Relaxed structures: P6/mmm HfB2(10-11) on Fm-3m Cu(111)

5 cells of HfB2(10-11) on 13 of Cu(111), with [4-51-3] along [3-41]; the film is strained by +3.2% and +0.6% in the plane and −0.1% along its normal. The learned potential PET-MAD placed the film on the substrate, for up to three pairs of terminations. DFT then relaxed up to 6 Å on each side of the interface, with the rest of the substrate held and the rest of the film rigid, and the same atoms of each slab alone.

The interface (60 B, 78 Cu and 30 Hf atoms), relaxed in r2SCAN+rVV10:
168
Lattice="-2.5239 8.7432 0 -6.3098 -6.5574 0 0 0 38.4" pbc="T T F"
Cu -6.309 -3.648 7.575
Cu -3.785 -3.648 7.575
Cu -7.571 -1.462 7.575
Cu -5.047 -1.462 7.575
Cu -2.523 -1.462 7.575
Cu -6.309 0.724 7.575
Cu -3.785 0.724 7.575
Cu -1.261 0.724 7.575
Cu -7.571 2.909 7.575
Cu -5.047 2.909 7.575
Cu -2.523 2.909 7.575
Cu -3.785 5.095 7.575
Cu -2.523 7.281 7.575
Cu -6.31 -5.106 9.603
Cu -5.048 -2.92 9.603
Cu -6.31 -0.734 9.603
Cu -3.786 -0.734 9.603
Cu -1.262 -0.734 9.603
Cu -7.572 1.452 9.603
Cu -5.048 1.452 9.603
Cu -2.524 1.452 9.603
Cu -6.31 3.638 9.603
Cu -3.786 3.638 9.603
Cu -1.262 3.638 9.603
Cu -5.048 5.823 9.603
Cu -2.524 5.823 9.603
Cu -5.043 -4.369 11.636
Cu -6.305 -2.184 11.636
Cu -3.781 -2.184 11.636
Cu -7.567 0.002 11.636
Cu -5.043 0.002 11.636
Cu -2.519 0.002 11.636
Cu -8.829 2.188 11.636
Cu -6.305 2.188 11.636
Cu -3.781 2.188 11.636
Cu -1.257 2.188 11.636
Cu -5.043 4.374 11.636
Cu -2.519 4.374 11.636
Cu -3.781 6.559 11.636
Cu -3.786 -3.652 13.65
Cu -7.557 -1.448 13.647
Cu -2.511 -1.429 13.649
Cu -6.309 -3.656 13.7
Cu -5.039 -1.46 13.666
Cu -3.803 0.739 13.718
Cu -6.309 0.769 13.678
Cu -1.268 0.763 13.709
Cu -7.609 2.918 13.72
Cu -5.048 2.922 13.724
Cu -2.55 2.913 13.694
Cu -3.776 5.085 13.684
Cu -2.526 7.289 13.687
Cu -6.28 -0.673 15.642
Cu -5.054 5.856 15.61
Cu -5.012 -2.954 15.706
Cu -3.764 -0.755 15.722
Cu -1.241 -0.655 15.7
Cu -6.369 3.638 15.718
Cu -1.292 3.654 15.651
Cu -2.488 5.782 15.698
Cu -7.596 1.449 15.781
Cu -5.052 1.506 15.822
Cu -2.569 1.47 15.798
Cu -3.77 3.638 15.88
Cu -6.336 -5.071 15.951
Cu -6.316 -2.171 17.51
Cu -3.802 6.578 17.52
Cu -5.203 4.5 17.619
Cu -5.02 -0.048 17.711
Cu -7.545 -0.121 17.787
Cu -2.506 -0.033 17.823
Cu -6.393 2.273 17.837
Cu -1.49 2.457 17.803
Cu -3.864 -2.213 17.855
Cu -2.533 8.614 17.963
Cu -5.279 -4.351 18.231
Cu -3.917 2.1 18.154
Cu -2.801 4.526 18.208
B -4.297 -3.062 19.743
B -3.585 0.027 19.662
B -7.578 2.643 19.683
B -2.747 3.043 19.73
B -2.043 6.124 19.711
Hf -6.782 -2.441 20.044
Hf -1.996 -1.995 20.027
Hf -6.04 0.64 20.054
Hf -1.239 1.064 20.063
Hf -5.274 3.675 20.067
B -4.477 -1.382 20.341
B -8.531 1.247 20.323
B -5.221 -4.444 20.4
B -3.724 1.683 20.371
B -2.938 4.727 20.391
B -6.357 -4.165 21.804
B -5.606 -1.101 21.79
B -0.815 -0.665 21.786
B -4.847 1.957 21.802
B -4.086 5.015 21.795
Hf -3.307 -0.055 22.13
Hf -7.345 2.566 22.139
Hf -1.788 6.069 22.144
Hf -4.053 -3.112 22.151
Hf -2.54 3.004 22.151
B -6.542 -2.493 22.493
B -5.791 0.563 22.495
B -0.997 1.001 22.5
B -5.032 3.626 22.502
B -4.273 6.685 22.484
B -2.853 -1.785 23.93
B -6.892 0.836 23.934
B -2.097 1.271 23.933
B -6.135 3.897 23.932
B -1.339 4.336 23.93
Hf -6.099 -4.231 24.281
Hf -5.342 -1.168 24.281
Hf -4.586 1.888 24.28
Hf -3.828 4.952 24.281
Hf -3.073 8.01 24.279
B -3.787 -3.179 24.634
B -7.825 -0.556 24.634
B -3.03 -0.119 24.634
B -7.068 2.504 24.634
B -2.273 2.941 24.634
B -4.902 -2.903 26.058
B -4.145 0.157 26.058
B -8.184 2.78 26.058
B -3.388 3.217 26.058
B -2.631 6.277 26.058
Hf -7.377 -2.289 26.406
Hf -2.582 -1.852 26.406
Hf -6.62 0.771 26.406
Hf -1.824 1.208 26.406
Hf -5.863 3.831 26.406
B -5.833 -4.296 26.755
B -5.075 -1.236 26.755
B -4.318 1.824 26.755
B -3.561 4.884 26.755
B -2.804 7.944 26.755
B -6.943 -4.023 28.202
B -6.186 -0.963 28.202
B -1.39 -0.526 28.202
B -5.428 2.097 28.202
B -4.671 5.157 28.202
Hf -4.645 -2.966 28.5
Hf -3.888 0.094 28.5
Hf -7.926 2.717 28.5
Hf -3.131 3.154 28.5
Hf -2.373 6.214 28.5
B -7.138 -2.35 28.889
B -2.342 -1.913 28.889
B -6.381 0.71 28.889
B -1.585 1.147 28.889
B -5.623 3.77 28.889
B -3.488 -1.63 30.427
B -7.526 0.993 30.427
B -2.731 1.43 30.427
B -6.769 4.053 30.427
B -1.974 4.491 30.427
Hf -6.722 -4.077 30.626
Hf -5.965 -1.017 30.626
Hf -1.17 -0.58 30.626
Hf -5.208 2.043 30.626
Hf -4.451 5.103 30.626
B -4.496 -3.006 30.88
B -3.739 0.054 30.88
B -7.777 2.677 30.88
B -2.982 3.114 30.88
B -2.225 6.174 30.88

The strained slab of P6/mmm HfB2(10-11) alone (60 B and 30 Hf atoms), relaxed in r2SCAN+rVV10:
90
Lattice="-2.5239 8.7432 0 -6.3098 -6.5574 0 0 0 25.6" pbc="T T F"
B -4.205 -3.099 7.24
B -3.447 -0.039 7.24
B -7.486 2.584 7.239
B -2.69 3.021 7.239
B -1.933 6.081 7.24
Hf -6.817 -2.453 7.478
Hf -2.022 -2.015 7.478
Hf -6.06 0.608 7.478
Hf -1.265 1.045 7.478
Hf -5.303 3.668 7.478
B -5.21 -4.474 7.743
B -4.453 -1.414 7.743
B -8.492 1.21 7.743
B -3.696 1.647 7.743
B -2.939 4.706 7.743
B -6.373 -4.186 9.223
B -5.615 -1.126 9.223
B -0.82 -0.689 9.223
B -4.858 1.934 9.223
B -4.101 4.994 9.223
Hf -4.066 -3.133 9.634
Hf -3.309 -0.073 9.634
Hf -7.347 2.55 9.634
Hf -2.552 2.987 9.634
Hf -1.795 6.047 9.634
B -6.557 -2.517 9.934
B -5.8 0.543 9.934
B -1.004 0.98 9.934
B -5.043 3.603 9.934
B -4.286 6.663 9.934
B -2.867 -1.806 11.389
B -6.905 0.817 11.389
B -2.11 1.254 11.389
B -6.148 3.877 11.389
B -1.352 4.314 11.389
Hf -6.123 -4.248 11.732
Hf -5.366 -1.188 11.732
Hf -4.609 1.872 11.732
Hf -3.852 4.932 11.732
Hf -3.095 7.993 11.732
B -3.801 -3.199 12.09
B -7.839 -0.576 12.09
B -3.044 -0.139 12.09
B -7.082 2.484 12.09
B -2.287 2.921 12.09
B -4.917 -2.923 13.514
B -4.159 0.137 13.514
B -8.198 2.76 13.514
B -3.402 3.197 13.514
B -2.645 6.257 13.514
Hf -7.391 -2.309 13.862
Hf -2.595 -1.872 13.862
Hf -6.634 0.751 13.862
Hf -1.838 1.188 13.862
Hf -5.877 3.811 13.862
B -5.847 -4.316 14.211
B -5.09 -1.256 14.211
B -4.332 1.804 14.211
B -3.575 4.864 14.211
B -2.818 7.924 14.211
B -6.957 -4.043 15.658
B -6.2 -0.983 15.658
B -1.404 -0.546 15.658
B -5.443 2.077 15.658
B -4.685 5.137 15.658
Hf -4.659 -2.986 15.956
Hf -3.902 0.074 15.956
Hf -7.94 2.697 15.956
Hf -3.145 3.134 15.956
Hf -2.388 6.194 15.956
B -7.152 -2.37 16.345
B -2.356 -1.933 16.345
B -6.395 0.69 16.345
B -1.599 1.127 16.345
B -5.637 3.75 16.345
B -3.502 -1.65 17.883
B -7.54 0.973 17.883
B -2.745 1.41 17.883
B -6.783 4.033 17.883
B -1.988 4.47 17.883
Hf -6.736 -4.097 18.082
Hf -5.979 -1.037 18.082
Hf -1.184 -0.6 18.082
Hf -5.222 2.023 18.082
Hf -4.465 5.083 18.082
B -4.51 -3.026 18.336
B -3.753 0.034 18.336
B -7.791 2.657 18.336
B -2.996 3.094 18.336
B -2.239 6.154 18.336
